Relaxed crystal structures

Na2SO4 (I-4), relaxed in r2SCAN:
{"group": "I-4", "cell": {"a": 5.813, "c": 5.862}, "sites": [["S", "2a", 0, 0, 0], ["Na", "2b", 0, 0, 0.5], ["Na", "2c", 0, 0.5, 0.25], ["O", "8g", 0.1397, 0.1536, 0.1477]]}

Na2SO4 (I-42m), relaxed in r2SCAN:
{"group": "I-42m", "cell": {"a": 5.398, "c": 7.642}, "sites": [["Na", "4d", 0, 0.5, 0.25], ["S", "2a", 0, 0, 0], ["O", "8i", 0.1597, 0.1597, 0.1105]]}

Na2SO4 (C2), relaxed in r2SCAN:
{"group": "C2", "cell": {"a": 7.501, "b": 5.878, "c": 5.791, "beta": 129.78}, "sites": [["Na", "2a", 0, 0, 0], ["Na", "2b", 0, 0.6882, 0.5], ["S", "2a", 0, 0.4945, 0], ["O", "4c", 0.1428, 0.3499, 0.2731], ["O", "4c", 0.1514, 0.6434, 0.9828]]}

NaLiSO4 (I-4), relaxed in r2SCAN:
{"group": "I-4", "cell": {"a": 5.075, "c": 7.314}, "sites": [["S", "2a", 0, 0, 0], ["Na", "2d", 0, 0.5, 0.75], ["Li", "2c", 0, 0.5, 0.25], ["O", "8g", 0.1363, 0.198, 0.115]]}

Na2SO4 (C2), relaxed in r2SCAN:
{"group": "C2", "cell": {"a": 9.444, "b": 4.561, "c": 4.66, "beta": 108.89}, "sites": [["S", "2a", 0, 0, 0], ["Na", "4c", 0.3354, 0.1092, 0.2757], ["O", "4c", 0.1056, 0.1801, 0.9004], ["O", "4c", 0.0895, 0.8111, 0.2534]]}

Na2SO4 (C2), relaxed in HSE06:
{"group": "C2", "cell": {"a": 9.562, "b": 4.615, "c": 4.707, "beta": 109.5}, "sites": [["S", "2a", 0, 0, 0], ["Na", "4c", 0.3374, 0.101, 0.2776], ["O", "4c", 0.1069, 0.1784, 0.9131], ["O", "4c", 0.0849, 0.8145, 0.2552]]}

NaLiSO4 (P1), relaxed in r2SCAN:
{"group": "P1", "cell": {"a": 5.084, "b": 5.122, "c": 4.479, "alpha": 103.87, "beta": 115.53, "gamma": 53.27}, "sites": [["S", "1a", 0, 0, 0], ["Na", "1a", 0.3401, 0.3647, 0.3483], ["Li", "1a", 0.5221, 0.7711, 0.7759], ["O", "1a", 0.8767, 0.3156, 0.8815], ["O", "1a", 0.7106, 0.0225, 0.035], ["O", "1a", 0.2978, 0.9151, 0.3234], ["O", "1a", 0.1295, 0.7453, 0.7637]]}
